Relaxed crystal structures

CsAg2F5 (I41md), relaxed in r2SCAN+rVV10:
{"group": "I4_1md", "cell": {"a": 7.355, "c": 11.044}, "sites": [["Cs", "4a", 0, 0, 0.365], ["Ag", "8b", 0, 0.2547, -0.0125], ["F", "4a", 0, 0, 0.1057], ["F", "16c", 0.1873, 0.2247, 0.8498]]}

AgNi2F6 (P21/c), relaxed in r2SCAN+rVV10:
{"group": "P2_1/n", "cell": {"a": 4.736, "b": 4.669, "c": 9.699, "beta": 90.47}, "sites": [["Ag", "2a", 0, 0, 0], ["Ni", "4e", 0, 0.0069, 0.3316], ["F", "4e", 0.3289, 0.3038, 0.0013], ["F", "4e", 0.3079, 0.2893, 0.317], ["F", "4e", 0.3076, 0.2685, 0.6873]]}

AgZnF4 (P21/c), relaxed in r2SCAN+rVV10:
{"group": "P2_1/c", "cell": {"a": 5.631, "b": 4.909, "c": 5.723, "beta": 106.17}, "sites": [["Ag", "2a", 0, 0, 0], ["Zn", "2d", 0.5, 0, 0.5], ["F", "4e", 0.8324, 0.3359, 0.0919], ["F", "4e", 0.3662, 0.304, 0.6738]]}

LiAgF3 (Cc), relaxed in r2SCAN+rVV10:
{"group": "Ia", "cell": {"a": 7.355, "b": 5.625, "c": 5.811, "beta": 95.74}, "sites": [["Ag", "4a", 0, -0.0005, 0], ["Li", "4a", 0.3049, 0.0067, 0.4323], ["F", "4a", 0.2518, 0.8147, 0.0239], ["F", "4a", 0.8741, 0.8303, 0.7064], ["F", "4a", 0.0571, 0.4006, 0.8495]]}

AgCuF4 (P21/c), relaxed in r2SCAN+rVV10:
{"group": "P2_1/c", "cell": {"a": 5.415, "b": 4.974, "c": 5.343, "beta": 99.88}, "sites": [["Ag", "2a", 0, 0, 0], ["Cu", "2d", 0.5, 0, 0.5], ["F", "4e", 0.8271, 0.3617, 0.1161], ["F", "4e", 0.3855, 0.1895, 0.7839]]}

AgMnF3 (Pnma), relaxed in r2SCAN+rVV10:
{"group": "Pnma", "cell": {"a": 5.763, "b": 8.058, "c": 5.683}, "sites": [["Mn", "4b", 0, 0, 0.5], ["Ag", "4c", 0.0508, 0.25, 0.9851], ["F", "4c", 0.472, 0.25, 0.1023], ["F", "8d", 0.296, 0.0526, 0.702]]}
